Relaxed point defects in BiGeTe3 (R-3)

Each is one defect in a periodic cell, named by the atoms that it adds and removes. Nearby atoms may have rearranged, and its site needn't be the most stable one. Unless it was free, the lattice is the bulk crystal's, which may come from another functional.

Bi in place of one Ge atom (Bi11Ge9Te30, charge -2, atomic moments summing to 0.6 μB), relaxed in r2SCAN+rVV10:
50
Lattice="0 -8.5005 -7.2269 11.0425 -6.3754 0 -3.6808 -10.6256 7.2269" pbc="T T T"
Te 4.984 -12.649 -5.656
Te 1.223 -10.433 -5.693
Te 8.56 -14.8 -5.622
Ge 3.672 -10.58 -4.788
Bi 3.657 -14.891 -3.775
Bi -0.059 -12.688 -3.676
Bi 7.319 -12.771 -3.554
Bi -0.021 -8.49 -3.59
Bi 7.397 -8.517 -3.458
Bi 3.698 -6.363 -3.537
Ge 7.331 -17.005 -2.413
Ge 3.662 -10.694 -2.368
Ge 0.062 -4.229 -2.301
Te 2.384 -16.993 -1.891
Te -1.125 -14.919 -1.835
Te 2.42 -12.857 -1.696
Te 6.021 -14.876 -1.64
Te 9.812 -12.73 -1.556
Te 6.151 -19.139 -1.488
Te 6.129 -10.679 -1.486
Te -1.225 -10.531 -1.513
Te 2.406 -8.561 -1.525
Te 6.149 -6.329 -1.503
Te 2.544 -4.235 -1.508
Te 9.869 -8.491 -1.45
Bi 0.032 -8.588 1.179
Te 4.77 -8.519 1.418
Te 1.336 -5.882 1.522
Te 4.818 -17.132 1.639
Te -2.437 -16.979 1.632
Te 1.206 -15.031 1.646
Te 8.128 -14.901 1.587
Te 4.916 -12.851 1.568
Te -2.413 -12.751 1.615
Te 1.484 -11.14 1.572
Te 8.51 -10.681 1.574
Te 4.91 -21.218 1.709
Te 1.297 -19.099 1.713
Ge 3.691 -14.942 2.449
Ge 7.274 -8.482 2.361
Ge 7.394 -21.225 2.503
Bi 7.365 -17.003 3.634
Bi 0.039 -12.781 3.638
Bi 3.739 -10.653 3.562
Bi 7.352 -12.729 3.664
Ge 0.012 -8.481 4.077
Ge 3.735 -14.855 4.869
Te -1.129 -10.502 5.407
Te 2.532 -12.68 5.646
Te 6.205 -14.89 5.722

Bi in place of one Te atom (Bi11Ge10Te29, charge +1), relaxed in r2SCAN+rVV10:
50
Lattice="0 -8.5005 -7.2269 11.0425 -6.3754 0 -3.6808 -10.6256 7.2269" pbc="T T T"
Te 4.84 -12.831 -5.611
Te 1.186 -10.618 -5.623
Te 8.601 -14.93 -5.547
Ge 3.667 -10.648 -4.837
Ge 7.361 -17.006 -4.57
Bi 7.371 -12.721 -3.776
Bi 0.052 -12.777 -3.58
Bi 0.01 -8.536 -3.523
Bi 7.329 -8.538 -3.527
Bi 3.803 -14.875 -3.296
Ge 3.689 -10.547 -2.418
Ge -0.013 -4.232 -2.405
Ge 7.39 -17.05 -2.136
Te 6.108 -6.354 -1.69
Te 2.478 -4.244 -1.652
Te 6.127 -19.262 -1.564
Te -1.231 -14.879 -1.579
Te 9.752 -12.731 -1.627
Te 6.207 -10.515 -1.613
Te 2.514 -8.384 -1.586
Te 9.851 -8.436 -1.621
Te 2.431 -17.015 -1.5
Te 2.491 -12.647 -1.505
Te -1.118 -10.707 -1.482
Bi 6.143 -14.901 -0.943
Te 4.92 -16.732 1.129
Te 1.146 -14.818 1.44
Te 8.608 -14.838 1.513
Te -2.521 -12.815 1.512
Te 4.827 -21.356 1.556
Te 1.258 -19.161 1.595
Te -2.528 -17.095 1.568
Te 4.909 -12.564 1.612
Te 1.273 -10.605 1.571
Te 8.623 -10.567 1.671
Te 1.356 -6.351 1.677
Te 4.911 -8.432 1.775
Ge 3.62 -14.72 2.242
Ge 7.332 -21.315 2.4
Ge 0.069 -8.449 2.365
Bi 7.37 -16.944 3.435
Bi -0.047 -16.989 3.513
Bi -0.026 -12.748 3.494
Bi 7.402 -12.738 3.602
Bi 3.639 -10.562 3.687
Ge 3.682 -14.882 4.668
Ge -0.026 -8.499 4.768
Te 6.138 -14.917 5.531
Te -1.321 -10.634 5.48
Te 2.391 -12.813 5.575

Ge in place of one Te atom (Bi10Ge11Te29, charge +2), relaxed in r2SCAN+rVV10:
50
Lattice="0 -8.5005 -7.2269 11.0425 -6.3754 0 -3.6808 -10.6256 7.2269" pbc="T T T"
Te 4.85 -12.802 -5.662
Te 1.161 -10.65 -5.569
Te 8.63 -14.931 -5.531
Ge 3.648 -10.646 -4.823
Ge 7.346 -16.909 -4.423
Bi 7.429 -12.697 -3.793
Bi 3.687 -14.802 -3.557
Bi 7.315 -8.557 -3.518
Bi 0.034 -8.489 -3.519
Bi -0.015 -12.682 -3.405
Ge 0.016 -4.224 -2.459
Ge 3.711 -10.559 -2.406
Ge 7.333 -16.935 -1.95
Te 6.117 -6.355 -1.713
Te 2.504 -4.23 -1.7
Te 6.125 -19.237 -1.585
Te 2.429 -17.112 -1.602
Te 9.765 -12.685 -1.631
Te 6.224 -10.532 -1.609
Te 9.857 -8.453 -1.626
Te 2.549 -8.381 -1.584
Te -1.238 -14.938 -1.534
Te 2.541 -12.695 -1.507
Te -1.142 -10.621 -1.374
Ge 5.748 -15.196 -0.876
Te 4.965 -16.816 1.111
Te 1.185 -14.875 1.385
Te 4.837 -21.352 1.524
Te 8.597 -14.827 1.544
Te -2.505 -12.826 1.467
Te 5.036 -12.712 1.46
Te 1.307 -10.599 1.493
Te 1.254 -19.187 1.582
Te -2.518 -17.133 1.552
Te 4.955 -8.434 1.716
Te 1.327 -6.303 1.732
Te 8.6 -10.501 1.823
Ge 3.663 -14.79 2.197
Ge 7.352 -21.324 2.351
Ge 0.045 -8.502 2.354
Bi 0.018 -12.796 3.414
Bi -0.019 -17.008 3.493
Bi 7.398 -17.019 3.503
Bi 7.407 -12.755 3.631
Bi 3.688 -10.577 3.59
Ge 3.716 -14.909 4.626
Ge -0.037 -8.548 4.76
Te 6.151 -14.958 5.543
Te 2.426 -12.824 5.488
Te -1.298 -10.708 5.454

Ge in place of one Te atom (Bi10Ge11Te29, charge -2), relaxed in r2SCAN+rVV10:
50
Lattice="0 -8.5005 -7.2269 11.0425 -6.3754 0 -3.6808 -10.6256 7.2269" pbc="T T T"
Te 1.209 -10.61 -5.671
Te 8.556 -14.844 -5.568
Te 4.888 -12.824 -5.581
Ge 3.681 -10.695 -4.803
Ge 7.378 -17.007 -4.726
Bi 0.055 -12.818 -3.708
Bi 7.389 -8.605 -3.687
Bi -0.032 -8.545 -3.605
Bi 3.66 -6.388 -3.622
Bi 3.938 -14.894 -3.294
Bi 7.274 -12.992 -3.345
Ge -0.015 -4.278 -2.463
Ge 3.687 -10.626 -2.386
Ge 7.281 -16.782 -2.316
Te 6.195 -19.105 -1.686
Te -1.197 -10.669 -1.659
Te -1.198 -14.857 -1.649
Te 9.847 -12.787 -1.562
Te 2.438 -12.731 -1.556
Te 6.158 -10.596 -1.559
Te 2.465 -8.478 -1.584
Te 9.813 -8.504 -1.631
Te 6.14 -6.384 -1.64
Te 2.461 -4.251 -1.622
Te 2.47 -17.058 -1.513
Ge 6.135 -14.772 -1.407
Te 4.89 -21.165 1.451
Te 4.873 -17.002 1.515
Te 8.518 -14.906 1.496
Te 1.203 -19.169 1.613
Te -2.47 -16.999 1.559
Te 1.194 -14.874 1.576
Te -2.417 -12.749 1.6
Te 4.891 -12.705 1.579
Te 1.229 -10.636 1.574
Te 8.599 -10.639 1.581
Te 1.276 -6.408 1.553
Te 4.894 -8.426 1.666
Ge 7.306 -21.241 2.342
Ge -0.019 -8.475 2.315
Ge 3.679 -14.856 2.378
Bi 7.331 -16.986 3.532
Bi 0.023 -12.74 3.605
Bi 7.381 -12.721 3.564
Bi 3.708 -10.573 3.615
Ge 0.029 -8.495 4.735
Ge 3.687 -14.881 4.799
Te -1.258 -10.597 5.547
Te 6.164 -14.884 5.615
Te 2.47 -12.749 5.64

Ge in place of one Te atom (Bi10Ge11Te29, charge +1, atomic moments summing to 0.6 μB), relaxed in r2SCAN+rVV10:
50
Lattice="0 -8.5005 -7.2269 11.0425 -6.3754 0 -3.6808 -10.6256 7.2269" pbc="T T T"
Te 4.851 -12.833 -5.597
Te 1.18 -10.634 -5.596
Te 8.605 -14.944 -5.516
Ge 3.659 -10.657 -4.826
Ge 7.36 -16.979 -4.458
Bi 7.385 -12.738 -3.746
Bi 7.311 -8.536 -3.564
Bi 0.039 -12.759 -3.5
Bi 0.018 -8.53 -3.524
Bi 3.82 -14.882 -3.292
Ge 3.706 -10.553 -2.409
Ge -0.007 -4.245 -2.445
Ge 7.344 -17.009 -2.003
Te 9.836 -8.452 -1.664
Te 6.115 -6.362 -1.722
Te 2.477 -4.251 -1.673
Te 6.125 -19.299 -1.59
Te -1.256 -14.909 -1.589
Te 9.777 -12.721 -1.616
Te 6.227 -10.49 -1.631
Te 2.524 -8.39 -1.584
Te 2.389 -17.04 -1.547
Te 2.539 -12.676 -1.494
Te -1.122 -10.69 -1.473
Ge 6.199 -15.079 -0.809
Te 4.97 -16.714 1.027
Te 1.162 -14.846 1.436
Te 8.535 -14.849 1.44
Te -2.518 -12.836 1.487
Te 1.273 -10.613 1.53
Te 4.813 -21.402 1.558
Te 1.23 -19.173 1.575
Te -2.517 -17.121 1.554
Te 4.924 -12.569 1.553
Te 8.629 -10.539 1.75
Te 4.95 -8.438 1.767
Te 1.438 -6.361 1.759
Ge 3.655 -14.739 2.185
Ge 0.03 -8.47 2.298
Ge 7.335 -21.336 2.365
Bi 7.36 -16.99 3.43
Bi -0.042 -17.002 3.507
Bi -0.008 -12.776 3.464
Bi 7.374 -12.745 3.581
Bi 3.655 -10.578 3.638
Ge 3.692 -14.899 4.611
Ge -0.058 -8.512 4.708
Te -1.339 -10.648 5.44
Te 6.13 -14.95 5.512
Te 2.402 -12.834 5.529

Ge in place of one Te atom (Bi10Ge11Te29, charge -1, atomic moments summing to 0.6 μB), relaxed in r2SCAN+rVV10:
50
Lattice="0 -8.5005 -7.2269 11.0425 -6.3754 0 -3.6808 -10.6256 7.2269" pbc="T T T"
Te 1.201 -10.609 -5.662
Te 8.553 -14.857 -5.562
Te 4.893 -12.821 -5.574
Ge 3.675 -10.679 -4.811
Ge 7.357 -16.994 -4.688
Bi 0.05 -12.807 -3.676
Bi -0.028 -8.549 -3.597
Bi 3.656 -6.388 -3.634
Bi 7.292 -12.888 -3.399
Bi 3.905 -14.889 -3.305
Ge 3.686 -10.614 -2.392
Ge -0.006 -4.264 -2.43
Ge 7.268 -16.84 -2.26
Te 6.154 -6.391 -1.66
Te 6.161 -19.144 -1.645
Te -1.198 -14.863 -1.645
Te 9.83 -12.768 -1.563
Te -1.203 -10.666 -1.628
Te 6.179 -10.551 -1.59
Te 2.463 -8.472 -1.582
Te 9.815 -8.485 -1.633
Te 2.475 -4.252 -1.615
Te 2.485 -17.064 -1.521
Te 2.454 -12.721 -1.542
Ge 6.159 -14.752 -1.432
Te 4.913 -16.968 1.447
Te 8.54 -14.9 1.513
Te 1.255 -6.382 1.548
Te 4.854 -21.334 1.566
Te 1.207 -19.163 1.594
Te -2.466 -17.027 1.563
Te 1.191 -14.877 1.556
Te -2.461 -12.777 1.573
Te 4.906 -12.709 1.561
Te 1.227 -10.644 1.568
Te 8.607 -10.601 1.614
Te 4.886 -8.439 1.673
Ge 3.676 -14.853 2.35
Ge 0.002 -8.472 2.319
Ge 7.325 -21.279 2.374
Bi 3.705 -19.17 3.527
Bi 7.35 -16.984 3.526
Bi 0.011 -12.748 3.582
Bi 7.387 -12.731 3.558
Bi 3.69 -10.583 3.611
Ge 0.033 -8.495 4.738
Ge 3.694 -14.88 4.772
Te -1.25 -10.606 5.536
Te 6.17 -14.883 5.594
Te 2.447 -12.766 5.619

Te in place of one Bi atom (Bi9Ge10Te31, charge -1), loosely relaxed in r2SCAN+rVV10:
50
Lattice="0 -8.5005 -7.2269 11.0425 -6.3754 0 -3.6808 -10.6256 7.2269" pbc="T T T"
Te 1.31 -10.953 -5.962
Te 8.6 -14.75 -5.496
Te 5.118 -12.806 -5.462
Ge 3.664 -10.708 -4.92
Ge 7.386 -16.962 -4.826
Bi -0.028 -12.648 -3.803
Bi 3.684 -14.848 -3.6
Bi 7.333 -8.523 -3.603
Te -0.005 -8.418 -3.628
Bi 7.434 -12.752 -3.29
Ge 3.573 -10.579 -2.506
Ge 7.369 -16.945 -2.409
Ge -0.003 -4.299 -2.221
Te 6.194 -19.142 -1.652
Te -1.251 -14.87 -1.652
Te 2.315 -12.681 -1.694
Te -1.167 -10.537 -1.662
Te 2.339 -8.425 -1.668
Te 2.474 -17.025 -1.596
Te 9.834 -8.422 -1.595
Te 6.146 -6.353 -1.592
Te 2.564 -4.311 -1.626
Te 6.091 -14.869 -1.465
Te 6.014 -10.536 -1.541
Te 9.756 -12.563 -1.015
Te 8.554 -10.586 1.333
Te 1.194 -14.872 1.515
Te 8.583 -14.939 1.525
Te 1.241 -19.201 1.553
Te -2.502 -17.118 1.645
Te 4.891 -17.055 1.583
Te 4.88 -12.751 1.556
Te 1.243 -10.658 1.568
Te 4.87 -8.423 1.609
Te 1.257 -6.372 1.597
Te 4.884 -21.324 1.705
Te -2.475 -12.873 1.68
Ge 3.664 -14.892 2.363
Ge 0.021 -8.518 2.372
Ge 7.333 -21.358 2.569
Bi 7.417 -12.732 3.466
Bi -0.02 -17.014 3.575
Bi 7.359 -17.032 3.604
Bi 0.034 -12.785 3.6
Bi 3.699 -10.598 3.598
Ge 3.696 -14.868 4.779
Ge 0 -8.501 4.788
Te 6.193 -14.808 5.539
Te 2.492 -12.737 5.627
Te -1.219 -10.642 5.604

Te in place of one Bi atom (Bi9Ge10Te31, charge -3), relaxed in r2SCAN+rVV10:
50
Lattice="0 -8.5005 -7.2269 11.0425 -6.3754 0 -3.6808 -10.6256 7.2269" pbc="T T T"
Te 1.346 -10.569 -6.051
Te 8.541 -14.909 -5.719
Te 5.022 -12.805 -5.638
Ge 3.707 -10.635 -4.976
Ge 7.292 -16.96 -4.727
Bi 0.026 -12.331 -3.982
Bi 3.695 -14.818 -3.69
Bi 3.501 -6.481 -3.747
Bi 7.528 -12.853 -3.594
Te -0.75 -9.587 -3.057
Ge 3.687 -10.528 -2.542
Ge 0.028 -16.903 -2.415
Ge -0.032 -4.314 -2.388
Ge 7.651 -16.951 -2.263
Te 2.403 -12.645 -1.797
Te -1.096 -14.688 -1.673
Te 6.168 -10.647 -1.71
Te 6.049 -6.401 -1.723
Te 2.5 -4.349 -1.704
Te 6.083 -19.027 -1.645
Te 2.509 -16.927 -1.59
Te 6.209 -14.842 -1.594
Te 2.526 -8.462 -1.588
Te 9.846 -8.478 -1.575
Te 9.813 -12.728 -1.46
Te -1.279 -11.045 -0.646
Te 1.315 -19.137 1.509
Te 1.214 -14.845 1.53
Te 8.471 -10.603 1.543
Te 1.264 -6.364 1.507
Te 4.864 -21.275 1.563
Te -2.588 -17.136 1.555
Te 4.96 -16.952 1.598
Te 4.923 -12.705 1.639
Te 1.214 -10.625 1.574
Te 4.838 -8.54 1.584
Te 8.548 -14.767 1.681
Te -2.577 -12.765 1.733
Ge 7.324 -21.398 2.412
Ge 3.681 -14.837 2.401
Ge 0.013 -8.439 2.394
Bi 3.698 -19.147 3.59
Bi 0.004 -12.804 3.58
Bi 3.653 -10.591 3.633
Bi 7.353 -16.925 3.704
Bi 7.439 -12.625 3.722
Ge 3.675 -14.916 4.818
Te 2.409 -12.796 5.634
Te -1.152 -10.582 5.592
Te 6.14 -14.853 5.724

Te in place of one Bi atom (Bi9Ge10Te31, charge -5), relaxed in r2SCAN+rVV10:
50
Lattice="0 -8.5005 -7.2269 11.0425 -6.3754 0 -3.6808 -10.6256 7.2269" pbc="T T T"
Te 1.364 -10.756 -6.151
Te 8.377 -14.877 -5.902
Te 5.079 -12.844 -5.595
Ge 3.707 -10.683 -5.013
Ge 7.283 -16.908 -4.678
Bi -0.046 -12.075 -3.851
Bi 3.693 -14.793 -3.674
Bi 7.591 -12.887 -3.565
Te -0.67 -9.306 -3.206
Ge 3.724 -10.517 -2.575
Ge -0.088 -4.386 -2.534
Ge 0.048 -16.908 -2.359
Ge 7.723 -16.912 -2.2
Te 2.473 -4.378 -1.851
Te 2.443 -12.599 -1.759
Te 6.221 -10.641 -1.75
Te 5.993 -6.417 -1.76
Te 9.884 -8.482 -1.682
Te 6.187 -14.798 -1.573
Te 2.612 -8.431 -1.6
Te 6.161 -19.052 -1.475
Te 2.529 -16.914 -1.521
Te -1.135 -14.784 -1.5
Te 9.783 -12.698 -1.317
Te -1.107 -10.864 -0.661
Te 1.307 -19.198 1.439
Te 1.216 -14.782 1.441
Te 4.943 -16.918 1.549
Te -2.502 -12.607 1.485
Te 4.849 -21.313 1.578
Te 8.472 -10.572 1.63
Te 1.241 -6.261 1.567
Te -2.792 -17.492 1.737
Te 8.588 -14.702 1.724
Te 4.965 -12.689 1.743
Te 1.318 -10.555 1.686
Te 4.801 -8.575 1.656
Ge 7.429 -21.435 2.248
Ge 3.661 -14.82 2.401
Ge 0.061 -8.368 2.445
Bi -0.259 -17.143 3.362
Bi 3.719 -19.158 3.534
Bi -0.044 -12.761 3.474
Bi 7.403 -16.951 3.586
Bi 7.451 -12.633 3.845
Bi 3.714 -10.595 3.784
Ge 3.647 -14.943 4.818
Te 2.366 -12.831 5.627
Te -1.156 -10.606 5.561
Te 6.122 -14.891 5.702

Te in place of one Bi atom (Bi9Ge10Te31, charge -2, atomic moments summing to 0.6 μB), relaxed in r2SCAN+rVV10:
50
Lattice="0 -8.5005 -7.2269 11.0425 -6.3754 0 -3.6808 -10.6256 7.2269" pbc="T T T"
Te 1.403 -10.59 -6.082
Te 5.013 -12.82 -5.65
Te 8.586 -14.946 -5.607
Ge 3.736 -10.648 -4.971
Ge 7.397 -17.008 -4.648
Bi 0.145 -12.449 -4.002
Bi 3.476 -6.461 -3.768
Bi 3.706 -14.822 -3.65
Bi 7.524 -12.825 -3.56
Bi 7.351 -8.498 -3.611
Te -0.262 -9.579 -3.203
Ge 3.713 -10.568 -2.538
Ge 0.025 -16.906 -2.429
Ge -0.04 -4.297 -2.42
Ge 7.315 -17.023 -2.19
Te 2.423 -12.665 -1.753
Te -1.117 -14.707 -1.68
Te 6.175 -10.649 -1.669
Te 6.048 -6.388 -1.671
Te 2.481 -4.331 -1.722
Te 2.489 -16.934 -1.582
Te 2.617 -8.468 -1.552
Te 9.832 -8.478 -1.582
Te 5.971 -19.112 -1.518
Te 6.106 -14.802 -1.549
Te 9.838 -12.743 -1.511
Te -1.41 -10.783 -0.931
Te 1.307 -19.136 1.516
Te -2.59 -17.095 1.542
Te 1.186 -14.842 1.519
Te 1.184 -10.602 1.528
Te 1.315 -6.396 1.469
Te 4.84 -21.288 1.597
Te 4.911 -16.955 1.605
Te 4.895 -12.704 1.635
Te 8.519 -10.633 1.582
Te 8.537 -14.746 1.693
Te -2.568 -12.727 1.675
Te 4.936 -8.543 1.689
Ge 7.322 -21.341 2.385
Ge 3.648 -14.833 2.402
Ge 0.017 -8.43 2.382
Bi -0.013 -12.783 3.554
Bi 3.625 -10.604 3.623
Bi 7.328 -16.942 3.699
Bi 7.437 -12.689 3.72
Ge 3.639 -14.902 4.817
Te 2.386 -12.773 5.624
Te -1.171 -10.57 5.583
Te 6.107 -14.852 5.708

Te in place of one Bi atom (Bi9Ge10Te31, charge -4, atomic moments summing to 0.6 μB), relaxed in r2SCAN+rVV10:
50
Lattice="0 -8.5005 -7.2269 11.0425 -6.3754 0 -3.6808 -10.6256 7.2269" pbc="T T T"
Te 1.355 -10.65 -6.085
Te 8.447 -14.896 -5.818
Te 5.052 -12.824 -5.606
Ge 3.708 -10.657 -4.99
Ge 7.283 -16.931 -4.686
Bi -0.021 -12.176 -3.863
Bi 3.695 -14.798 -3.658
Bi 7.558 -12.871 -3.571
Te -0.726 -9.402 -3.15
Ge 3.721 -10.505 -2.555
Ge 0.038 -16.909 -2.373
Ge -0.048 -4.333 -2.436
Ge 7.688 -16.937 -2.217
Te 2.444 -12.603 -1.755
Te 6.022 -6.41 -1.766
Te 2.499 -4.356 -1.779
Te 6.215 -10.625 -1.739
Te 6.119 -19.059 -1.555
Te 6.203 -14.811 -1.578
Te -1.111 -14.733 -1.583
Te 9.857 -8.471 -1.634
Te 2.584 -8.419 -1.611
Te 2.525 -16.926 -1.546
Te 9.806 -12.699 -1.378
Te -1.166 -10.966 -0.668
Te 4.847 -21.304 1.546
Te 1.306 -19.165 1.454
Te 1.223 -14.805 1.464
Te -2.674 -17.255 1.607
Te 4.963 -16.934 1.551
Te -2.546 -12.751 1.603
Te 1.274 -10.577 1.628
Te 8.487 -10.582 1.607
Te 4.813 -8.551 1.628
Te 1.249 -6.29 1.578
Te 8.579 -14.744 1.692
Te 4.953 -12.687 1.689
Ge 7.338 -21.405 2.36
Ge 3.681 -14.826 2.378
Ge 0.043 -8.397 2.433
Bi -0.199 -17.11 3.401
Bi 3.706 -19.146 3.531
Bi -0.009 -12.78 3.519
Bi 7.378 -16.953 3.636
Bi 3.69 -10.587 3.71
Bi 7.454 -12.629 3.774
Ge 3.665 -14.933 4.795
Te 2.396 -12.826 5.629
Te -1.151 -10.61 5.569
Te 6.137 -14.89 5.687

Te in place of one Ge atom (Bi10Ge9Te31, charge +2), loosely relaxed in r2SCAN+rVV10:
50
Lattice="0 -8.5005 -7.2269 11.0425 -6.3754 0 -3.6808 -10.6256 7.2269" pbc="T T T"
Te 4.555 -12.821 -5.723
Te 1.113 -10.527 -5.622
Te 8.56 -14.846 -5.547
Ge 3.573 -10.582 -4.783
Ge 7.431 -17.017 -4.716
Bi 0.104 -12.692 -3.595
Bi 0.012 -8.474 -3.616
Bi 7.383 -12.737 -3.503
Bi 7.286 -8.502 -3.542
Bi 3.871 -15.034 -3.196
Ge -0.072 -4.171 -2.518
Ge 0.007 -16.993 -2.353
Ge 3.685 -10.607 -2.361
Ge 7.494 -17.123 -2.297
Te 2.394 -4.203 -1.695
Te 6.201 -19.283 -1.624
Te -1.225 -14.862 -1.622
Te 9.751 -12.672 -1.649
Te 2.465 -8.436 -1.593
Te 9.797 -8.405 -1.635
Te 6.062 -6.37 -1.628
Te 2.487 -17.104 -1.494
Te 2.479 -12.738 -1.507
Te -1.057 -10.739 -1.547
Te 6.148 -10.585 -1.496
Te 6.393 -14.998 -1.21
Te 8.373 -14.915 1.196
Te -2.521 -17.055 1.543
Te 1.156 -14.874 1.495
Te -2.523 -12.779 1.507
Te 1.309 -10.657 1.506
Te 4.748 -21.341 1.61
Te 1.203 -19.15 1.599
Te 4.791 -17.088 1.574
Te 4.861 -12.758 1.581
Te 8.668 -10.62 1.609
Te 2.128 -5.921 1.625
Te 4.953 -8.5 1.76
Te 0.115 -8.273 2.231
Ge 7.276 -21.278 2.302
Ge 3.608 -14.908 2.376
Bi -0.049 -16.993 3.546
Bi 7.244 -17.009 3.467
Bi -0.052 -12.794 3.526
Bi 7.359 -12.802 3.505
Bi 3.719 -10.717 3.637
Ge 3.653 -14.892 4.788
Te -1.259 -10.617 5.507
Te 6.14 -14.902 5.563
Te 2.372 -12.789 5.608

Te in place of one Ge atom (Bi10Ge9Te31, charge -2), relaxed in r2SCAN+rVV10:
50
Lattice="0 -8.5005 -7.2269 11.0425 -6.3754 0 -3.6808 -10.6256 7.2269" pbc="T T T"
Te 8.541 -14.889 -5.632
Te 4.909 -12.746 -5.647
Te 1.189 -10.516 -5.637
Ge 3.663 -10.622 -4.831
Bi 3.59 -14.911 -3.667
Bi 7.324 -12.759 -3.599
Bi -0.05 -12.733 -3.568
Bi -0.016 -8.49 -3.598
Ge 7.318 -16.981 -2.413
Ge 3.687 -10.659 -2.414
Ge 0.03 -4.235 -2.416
Te 2.488 -17.02 -1.649
Te -1.144 -14.834 -1.593
Te 6.04 -14.848 -1.642
Te 2.459 -12.807 -1.64
Te 9.801 -12.707 -1.594
Te 6.157 -10.647 -1.565
Te -1.26 -10.531 -1.573
Te 2.431 -8.538 -1.586
Te 9.843 -8.48 -1.585
Te 6.119 -6.376 -1.608
Te 2.507 -4.286 -1.604
Te 6.144 -19.109 -1.533
Te 0.083 -8.445 1.331
Te 1.344 -5.805 1.441
Te -2.458 -16.999 1.548
Te 8.259 -14.828 1.521
Te 1.435 -11.071 1.543
Te 4.806 -8.533 1.517
Te 4.893 -21.243 1.597
Te 1.244 -19.133 1.592
Te 4.907 -17.065 1.604
Te 1.228 -14.979 1.581
Te 4.978 -12.813 1.65
Te -2.41 -12.728 1.603
Te 8.53 -10.653 1.627
Ge 7.379 -21.231 2.395
Ge 3.706 -14.913 2.416
Ge 7.277 -8.509 2.395
Bi 3.699 -19.122 3.614
Bi -0.007 -16.988 3.576
Bi 3.659 -10.633 3.633
Bi 7.434 -17 3.652
Bi 0.02 -12.753 3.65
Bi 7.428 -12.752 3.761
Ge 0.011 -8.534 4.344
Ge 3.72 -14.887 4.836
Te -1.191 -10.696 5.611
Te 6.19 -14.914 5.728
Te 2.491 -12.748 5.667

Te in place of one Ge atom (Bi10Ge9Te31, charge -4), relaxed in r2SCAN+rVV10:
50
Lattice="0 -8.5005 -7.2269 11.0425 -6.3754 0 -3.6808 -10.6256 7.2269" pbc="T T T"
Te 1.188 -10.145 -5.753
Te 8.513 -15.014 -5.558
Te 4.675 -12.942 -5.6
Ge 3.606 -10.658 -4.927
Ge 7.294 -17.089 -4.572
Bi 7.196 -12.802 -3.757
Bi 3.508 -15.152 -3.395
Bi -0.107 -8.475 -3.435
Bi -0.127 -12.684 -3.326
Ge 3.629 -10.672 -2.502
Ge -0.069 -4.317 -2.519
Ge 7.349 -16.95 -2.156
Te 6.027 -6.466 -1.781
Te 2.448 -4.494 -1.832
Te -1.037 -15.005 -1.744
Te 6.105 -10.643 -1.689
Te 2.499 -8.466 -1.717
Te 2.338 -17.235 -1.61
Te 9.65 -12.701 -1.581
Te 9.767 -8.609 -1.575
Te 6.135 -14.749 -1.498
Te 2.447 -12.737 -1.475
Te 6.211 -19.13 -1.397
Te -1.239 -10.376 -1.264
Te 1.06 -4.787 1.2
Te 4.843 -21.284 1.445
Te 1.232 -14.916 1.419
Te 1.327 -19.272 1.467
Te -2.6 -17.085 1.475
Te 4.893 -17.053 1.513
Te -2.397 -12.766 1.554
Te 1.47 -7.468 1.636
Te 4.993 -12.806 1.65
Te 8.52 -10.71 1.838
Te 4.859 -8.542 1.769
Te 8.709 -14.912 1.915
Te 1.265 -10.736 1.861
Ge 7.316 -21.253 2.281
Ge 3.693 -14.912 2.323
Bi -0.053 -17.056 3.28
Bi 3.72 -19.161 3.512
Bi 7.435 -17.015 3.622
Bi 0.01 -12.79 3.577
Ge -0.016 -8.793 3.749
Bi 7.452 -12.885 3.764
Bi 3.65 -10.743 3.777
Ge 3.681 -14.987 4.748
Te -1.206 -10.762 5.481
Te 6.115 -15.076 5.723
Te 2.446 -12.917 5.699

Te in place of one Ge atom (Bi10Ge9Te31, charge +1, atomic moments summing to 0.6 μB), relaxed in r2SCAN+rVV10:
50
Lattice="0 -8.5005 -7.2269 11.0425 -6.3754 0 -3.6808 -10.6256 7.2269" pbc="T T T"
Te 8.594 -14.854 -5.565
Te 4.961 -12.738 -5.577
Te 1.22 -10.572 -5.609
Ge 7.37 -16.989 -4.776
Ge 3.693 -10.621 -4.76
Bi 3.792 -14.861 -3.559
Bi 0.018 -12.663 -3.596
Bi 0.021 -8.469 -3.56
Bi 3.658 -6.396 -3.606
Bi 7.406 -12.721 -3.546
Bi 7.33 -8.523 -3.522
Ge 7.392 -17.031 -2.36
Ge 0.027 -4.212 -2.403
Ge 3.711 -10.615 -2.348
Te 2.46 -17.006 -1.66
Te -1.229 -14.891 -1.672
Te 6.161 -19.184 -1.585
Te 2.48 -12.765 -1.598
Te 9.841 -8.446 -1.582
Te 6.114 -6.383 -1.571
Te 2.504 -4.199 -1.589
Te 6.164 -14.912 -1.476
Te 9.875 -12.711 -1.53
Te -1.174 -10.631 -1.535
Te 6.176 -10.637 -1.482
Te 2.465 -8.476 -1.531
Te 8.197 -14.868 1.337
Te 1.169 -14.933 1.546
Te 1.385 -10.878 1.506
Te 1.489 -6.024 1.545
Te 4.848 -21.29 1.621
Te 1.227 -19.124 1.641
Te 4.81 -17.089 1.586
Te -2.471 -17.041 1.594
Te -2.471 -12.789 1.555
Te 4.863 -12.771 1.603
Te 8.613 -10.602 1.596
Te 4.9 -8.514 1.624
Te 0.021 -8.445 2.054
Ge 7.338 -21.276 2.408
Ge 3.63 -14.919 2.407
Bi 7.262 -17.022 3.508
Bi -0.012 -12.833 3.571
Bi 7.322 -12.762 3.561
Bi 3.708 -10.678 3.643
Ge -0.002 -8.501 4.746
Ge 3.664 -14.888 4.821
Te -1.244 -10.613 5.487
Te 6.153 -14.903 5.588
Te 2.422 -12.76 5.64
